Relaxed surfaces of Nd5NSe4 (C2/m)

Miller indices refer to the conventional cell with roughly a = 7.2 Å, b = 20.4 Å, c = 7.2 Å, beta = 109.1°. A slab's termination, or an adsorbate's site, needn't be the most stable one. Unless it was free, the lattice is the bulk crystal's, which may come from another functional.

A (10-1) slab (8 N, 40 Nd and 32 Se atoms), relaxed in r2SCAN:
80
Lattice="8.3244 0 0 0 20.353 0 0 0 24.9036" pbc="T T F"
Se 2.093 0 7.642
Se 6.268 0 7.683
Se 2.098 4.2 7.71
Se 2.098 16.153 7.71
Se 6.243 4.244 7.807
Se 6.243 16.109 7.807
Nd 4.188 2.12 8.065
Se 6.234 8.281 8.143
Se 6.234 12.072 8.143
Nd 4.188 18.233 8.065
Nd 0.01 2.084 8.319
Nd 0.2 6.392 8.316
Nd 3.879 6.504 8.289
Nd 3.879 13.849 8.289
Nd 0.2 13.961 8.316
Nd 0.01 18.269 8.319
Nd 0.404 10.176 8.419
Nd 3.798 10.176 8.443
N 2.117 8.259 8.461
N 2.117 12.094 8.461
Nd 1.737 0 10.706
Nd 6.613 0 10.747
N 0.007 2.043 10.821
Nd 6.502 3.801 10.794
Nd 1.881 3.867 10.779
Nd 1.881 16.486 10.779
Nd 6.502 16.552 10.794
N 0.007 18.31 10.821
Se 4.169 1.923 10.877
Se 4.169 18.43 10.877
Nd 2.067 8.137 10.989
Nd 2.067 12.216 10.989
Se 4.184 5.985 11.097
Se 8.288 6.098 11.148
Se 8.288 14.255 11.148
Se 4.184 14.368 11.097
Se 8.288 10.176 11.234
Se 4.144 10.176 11.278
Nd 6.209 8.165 11.527
Nd 6.209 12.188 11.527
Nd 0.035 2.011 13.377
Nd 0.035 18.342 13.377
Se 2.1 0 13.626
Se 6.281 0 13.67
Se 6.28 4.078 13.756
Se 2.06 4.191 13.807
Se 2.06 16.162 13.807
Se 6.28 16.275 13.756
Nd 4.177 2.04 13.914
Nd 4.177 18.313 13.914
Se 2.075 8.254 14.026
Se 2.075 12.099 14.026
Nd 4.364 6.309 14.124
Nd 8.067 6.375 14.109
N 6.237 8.134 14.082
N 6.237 12.219 14.082
Nd 4.364 14.044 14.124
Nd 8.067 13.978 14.109
Nd 4.507 10.176 14.198
Nd 7.955 10.176 14.157
N 4.127 1.918 16.443
N 4.127 18.435 16.443
Nd 2.447 0 16.46
Nd 5.84 0 16.485
Nd 2.365 3.673 16.615
Nd 6.044 3.785 16.588
Nd 6.234 8.092 16.584
Nd 6.234 12.261 16.584
Nd 6.044 16.568 16.588
Nd 2.365 16.68 16.615
Se 0.01 1.896 16.761
Nd 2.057 8.057 16.839
Nd 2.057 12.296 16.839
Se 0.01 18.457 16.761
Se 0.001 5.932 17.096
Se 0.001 14.421 17.096
Se 4.147 5.977 17.193
Se 8.301 10.176 17.221
Se 4.147 14.376 17.193
Se 4.152 10.176 17.261

A (151) slab (8 N, 40 Nd and 32 Se atoms), relaxed in r2SCAN:
80
Lattice="11.678 0 0 -2.9164 14.5546 0 0 0 24.9273" pbc="T T F"
Se 5.851 10.062 7.749
Se 2.972 1.32 7.754
Se -0.02 4.274 7.848
Se 0.004 10.076 7.753
Se 5.867 4.221 7.907
Se 8.753 12.93 7.86
Se 8.761 1.363 8.045
Se 2.927 7.201 8.099
Nd -0.369 7.2 8.214
Nd 6.199 7.187 8.228
Nd 2.941 10.348 8.24
Nd 0.357 12.978 8.216
Nd 5.839 1.049 8.32
Nd 0.061 1.297 8.252
Nd 8.752 4.577 8.29
Nd 5.53 12.955 8.273
N 8.746 6.978 8.395
Nd 8.751 9.911 8.447
N 2.915 12.858 8.396
Nd 2.931 4.271 8.522
Nd 8.758 7.437 10.842
Nd -0.305 10.04 10.843
Nd 6.121 10.033 10.843
Nd 2.93 1.626 10.868
Nd 0.348 4.166 10.941
Nd 8.765 12.554 10.869
Nd 2.943 12.948 10.864
Nd 5.522 4.208 10.974
N 2.936 4.288 10.996
Se 0.001 7.095 11.021
N 8.769 10.022 10.968
Se -0.007 13.035 11.029
Se -0.003 1.172 11.092
Se 8.773 4.271 11.088
Se 5.83 7.123 11.05
Se 2.9 9.946 11.053
Se 5.873 12.947 11.101
Se 5.834 1.312 11.154
Nd 2.911 6.862 11.269
Nd 8.744 1.295 11.424
Nd 8.772 9.96 13.503
Nd 2.927 4.393 13.658
Se 8.743 6.984 13.839
Se 0.003 9.943 13.773
Se 5.841 10.083 13.836
Se 8.726 12.862 13.827
Se 2.938 1.309 13.874
Se 0.008 4.132 13.877
Se 5.837 4.16 13.906
N 2.902 6.968 13.931
Se 2.928 12.774 13.899
N 8.746 1.233 13.959
Nd 0.316 7.047 13.953
Nd 5.489 7.089 13.986
Nd 6.142 1.216 14.085
Nd 11.395 1.222 14.084
Nd 8.758 3.818 14.085
Nd 2.907 9.629 14.059
Nd -0.022 12.862 14.063
Nd 5.834 13.255 14.059
Nd 2.907 6.985 16.406
Nd 8.764 1.344 16.48
N 8.77 4.277 16.532
N 0.007 12.952 16.532
Nd 8.764 6.678 16.637
Nd -0.001 10.206 16.607
Nd 2.897 0.907 16.688
Nd -0.362 4.069 16.7
Nd 6.207 4.055 16.714
Nd 5.776 9.958 16.675
Nd 2.564 12.831 16.711
Nd 9.07 12.854 16.654
Se 2.911 4.054 16.829
Se 8.754 9.892 16.883
Se -0.029 7.034 17.021
Se 5.858 6.981 17.079
Se 5.846 12.879 17.067
Se -0.013 1.193 17.178
Se 5.834 1.179 17.174
Se 2.866 9.935 17.173

A (11-1) slab (8 N, 40 Nd and 32 Se atoms), relaxed in r2SCAN:
80
Lattice="10.7894 0 0 -3.2099 16.3364 0 0 0 26.76" pbc="T T F"
Nd 0.208 1.628 8.01
Nd -2.411 14.912 7.97
Se 1.126 4.357 8.289
Se -0.498 12.744 8.259
N 2.123 0.382 8.699
Nd 2.349 6.981 8.921
Nd 1.637 10.747 8.921
N 0.872 8.645 9.036
Nd 3.378 2.591 9.131
Se 4.238 9.301 9.148
Nd 0.871 15.25 9.052
Se 5.923 1.184 9.167
Se 3.381 13.378 9.236
Se 4.951 5.236 9.295
Nd 4.956 15.793 9.903
Nd 6.395 7.626 10.197
Se 8.784 5.963 10.441
Se 8.017 10.063 10.405
Nd 5.564 11.643 10.413
Se 9.592 1.941 10.536
Nd 7.14 3.571 10.458
Se 7.201 14.069 10.505
Nd -0.409 8.377 10.876
Nd 1.17 0.199 11.125
Nd -1.4 12.46 11.431
Nd 0.194 4.31 11.462
Se 1.049 10.835 11.726
Se 2.614 2.642 11.843
Se 1.976 6.728 11.77
Se 0.383 14.886 11.81
Nd 2.929 13.062 12.239
Nd 5.195 1.235 12.251
Nd 4.466 4.858 12.289
Nd 3.611 9.426 12.267
N 6.506 3.43 12.848
N 4.918 11.558 12.813
Se 4.236 15.687 12.764
Se 5.751 7.472 12.953
Nd 7.121 10.207 13.339
Nd 8.75 2.105 13.398
Nd 8.089 5.505 13.421
Nd 6.46 13.607 13.362
Se -1.331 8.24 13.807
N -0.498 4.154 13.947
N -2.086 12.282 13.912
Se 0.185 0.025 13.996
Nd 1.491 2.65 14.521
Nd 0.81 6.286 14.493
Nd -0.046 10.854 14.471
Nd -0.775 14.477 14.51
Se 4.037 0.826 14.95
Se 1.806 13.07 14.917
Se 3.371 4.877 15.034
Se 2.445 8.984 14.99
Nd 5.821 3.252 15.329
Nd 4.226 11.402 15.298
Nd 3.251 15.513 15.635
Nd 4.829 7.335 15.884
Se 5.618 13.771 16.224
Se 8.009 1.643 16.255
Nd 9.645 4.069 16.347
Se 6.426 9.749 16.319
Nd 8.07 12.141 16.303
Se 7.192 5.649 16.355
Nd 8.815 8.086 16.563
Nd 7.044 16.256 16.857
Se 1.039 2.334 17.524
Se -0.53 10.476 17.465
Se 0.183 6.411 17.612
Nd 1.042 13.121 17.629
Se -1.502 14.528 17.593
Nd 3.55 0.462 17.708
N 3.548 7.067 17.725
Nd 2.783 4.965 17.839
Nd 2.072 8.731 17.839
N 2.297 15.33 18.061
Se 4.918 2.968 18.501
Se 3.294 11.355 18.472
Nd 6.832 0.8 18.79
Nd 4.212 14.084 18.75

A (131) slab (6 N, 30 Nd and 24 Se atoms), relaxed in r2SCAN:
60
Lattice="11.678 0 0 2.9214 11.939 0 0 0 26.0924" pbc="T T F"
Se 3.006 2.221 7.82
Se 8.785 2.191 7.949
Nd 11.724 2.116 8.243
Nd 5.895 1.663 8.285
Se 2.965 11.269 8.613
Nd 6.05 11.45 8.984
Nd 11.57 11.405 9.033
N 8.749 11.412 9.127
Se 11.723 8.513 9.194
Se 5.856 8.579 9.266
Nd 8.802 8.976 9.593
Nd 2.932 8.512 9.972
Se 8.787 5.902 10.108
Nd 5.556 5.931 10.332
Nd 12.027 5.875 10.294
N 2.939 5.906 10.507
Nd 2.92 3.511 10.618
Se 5.82 3.05 10.812
Se 11.679 2.92 10.967
Nd 8.734 3.163 11.2
Nd 5.901 0.168 11.517
Se 2.936 0.342 11.646
Nd 2.955 11.722 11.621
Se 8.822 0.247 11.73
Nd 5.576 9.335 12.345
Nd 11.97 9.295 12.26
N 2.947 9.274 12.39
Se 8.756 9.259 12.436
Nd 2.922 6.747 12.893
Se 5.838 6.498 13.046
Se 11.677 6.498 13.046
Nd 8.754 6.248 13.2
Se 2.92 3.736 13.657
Nd 6.1 3.66 13.747
N 8.729 3.721 13.702
Nd 11.383 3.7 13.833
Se 5.818 0.714 14.446
Se 11.61 0.809 14.362
Nd 8.721 1.273 14.471
Nd 2.854 0.889 14.575
Nd 2.942 9.832 14.893
Se 11.675 10.075 15.125
Se 5.855 9.945 15.28
Nd 8.756 9.484 15.474
N 8.737 7.089 15.586
Nd 6.119 7.064 15.761
Nd 11.326 7.12 15.798
Se 2.888 7.093 15.984
Nd 8.744 4.484 16.12
Nd 2.873 4.02 16.5
Se 5.82 4.416 16.826
Se 11.631 4.483 16.898
N 2.926 1.583 16.965
Nd 5.626 1.545 17.109
Nd 11.783 1.59 17.059
Se 8.711 1.726 17.479
Nd 11.629 10.879 17.849
Nd 5.781 11.332 17.808
Se 2.89 10.804 18.144
Se 8.669 10.774 18.272
